Relaxed surfaces of IrSi (Pnma)

Miller indices refer to the conventional cell with roughly a = 5.6 Å, b = 3.2 Å, c = 6.3 Å. A slab's termination, or an adsorbate's site, needn't be the most stable one. Unless it was free, the lattice is the bulk crystal's, which may come from another functional.

A (011) slab with CO2H added as an adsorbate (CHIr12O2Si12), relaxed in RPBE with the first 14 atoms held:
28
Lattice="5.5958 0 0 0 7.1405 0 0 0 21.9854" pbc="T T F"
Si 3.816 0.921 6.171
Si 4.578 4.491 6.171
Ir 0.037 2.432 6.723
Ir 2.761 6.002 6.723
Ir 2.865 2.969 6.947
Ir 5.529 6.54 6.947
Si 1.721 0.891 7.647
Si 1.076 4.461 7.647
Si 4.562 2.827 8.821
Si 3.832 6.397 8.821
Ir 5.57 0.797 9.69
Ir 2.823 4.367 9.69
Ir 2.773 1.259 9.796
Ir 0.025 4.83 9.796
Si 1.035 2.804 10.604
Si 1.737 6.364 10.636
Si 4.525 1.203 11.812
Si 3.83 4.789 11.833
Ir 0.032 6.268 12.544
Ir 2.828 2.726 12.721
Ir 0.028 3.26 12.685
Ir 2.798 6.838 12.688
Si 0.975 1.174 13.296
Si 1.739 4.832 13.442
C 2.972 3.203 14.654
O 2.358 4.28 15.072
H 4.026 1.77 15.229
O 3.592 2.548 15.633
